Relaxed crystal structures

Sc3Al3C2O5 (P63/mmc), relaxed in r2SCAN+rVV10:
{"group": "P6_3/mmc", "cell": {"a": 3.248, "c": 31.465}, "sites": [["Sc", "2a", 0, 0, 0], ["Sc", "4f", "1/3", "2/3", 0.1596], ["Al", "2b", 0, 0, 0.25], ["Al", "4f", "1/3", "2/3", 0.5693], ["C", "4f", "1/3", "2/3", 0.0464], ["O", "2c", "1/3", "2/3", 0.25], ["O", "4e", 0, 0, 0.1912], ["O", "4f", "1/3", "2/3", 0.6277]]}

ScAlCO (P3m1), relaxed in r2SCAN+rVV10:
{"group": "P3m1", "cell": {"a": 3.228, "c": 5.119}, "sites": [["Sc", "1a", 0, 0, 0], ["C", "1b", "1/3", "2/3", 0.2712], ["Al", "1c", "2/3", "1/3", 0.4309], ["O", "1c", "2/3", "1/3", 0.7816]]}

ScAlO3 (C2/m), relaxed in r2SCAN+rVV10:
{"group": "C2/m", "cell": {"a": 12.567, "b": 3.109, "c": 5.831, "beta": 101.78}, "sites": [["Al", "4i", 0.0889, 0, 0.7897], ["Sc", "4i", 0.3459, 0, 0.6903], ["O", "4i", 0.1545, 0, 0.0857], ["O", "4i", 0.4832, 0, 0.2527], ["O", "4i", 0.8293, 0, 0.426]]}

ScAl3C3 (P63/mmc), relaxed in r2SCAN+rVV10:
{"group": "P6_3/mmc", "cell": {"a": 3.343, "c": 16.695}, "sites": [["Sc", "2a", 0, 0, 0], ["C", "4f", "1/3", "2/3", 0.0868], ["Al", "4f", "1/3", "2/3", 0.6295], ["Al", "2c", "1/3", "2/3", 0.25], ["C", "2d", "1/3", "2/3", 0.75]]}

Sc2Al4C3O3 (P-6m2), relaxed in r2SCAN+rVV10:
{"group": "P-6m2", "cell": {"a": 3.304, "c": 13.989}, "sites": [["Al", "1c", "1/3", "2/3", 0], ["C", "1e", "2/3", "1/3", 0], ["Al", "2i", "2/3", "1/3", 0.1443], ["C", "2h", "1/3", "2/3", 0.1961], ["Sc", "2g", 0, 0, 0.3019], ["O", "2i", "2/3", "1/3", 0.369], ["Al", "1f", "2/3", "1/3", 0.5], ["O", "1b", 0, 0, 0.5]]}

ScAlCO (P-3m1), relaxed in r2SCAN+rVV10:
{"group": "P-3m1", "cell": {"a": 3.217, "c": 10.505}, "sites": [["O", "1a", 0, 0, 0], ["Sc", "2d", "1/3", "2/3", 0.1321], ["C", "2d", "2/3", "1/3", 0.2497], ["Al", "2c", 0, 0, 0.3409], ["O", "1b", 0, 0, 0.5]]}

ScAl5C4O (R3m), relaxed in r2SCAN+rVV10:
{"group": "R3m", "cell": {"a": 3.298, "c": 40.388}, "sites": [["C", "3a", 0, 0, 0], ["Al", "3a", 0, 0, 0.6888], ["O", "3a", 0, 0, 0.7319], ["Sc", "3a", 0, 0, 0.4281], ["C", "3a", 0, 0, 0.1269], ["Al", "3a", 0, 0, 0.8157], ["C", "3a", 0, 0, 0.8641], ["Al", "3a", 0, 0, 0.204], ["Al", "3a", 0, 0, 0.9165], ["C", "3a", 0, 0, 0.2599], ["Al", "3a", 0, 0, 0.3064]]}

ScAlCO (P-3m1), relaxed in r2SCAN+rVV10:
{"group": "P-3m1", "cell": {"a": 3.247, "c": 10.145}, "sites": [["Sc", "1a", 0, 0, 0], ["Sc", "1b", 0, 0, 0.5], ["C", "2d", "1/3", "2/3", 0.1439], ["Al", "2d", "2/3", "1/3", 0.2154], ["O", "2d", "2/3", "1/3", 0.3993]]}

Sc2CO (R-3m), relaxed in r2SCAN+rVV10:
{"group": "R-3m", "cell": {"a": 3.228, "c": 15.802}, "sites": [["C", "3a", 0, 0, 0], ["O", "3b", 0, 0, 0.5], ["Sc", "6c", 0, 0, 0.2534]]}
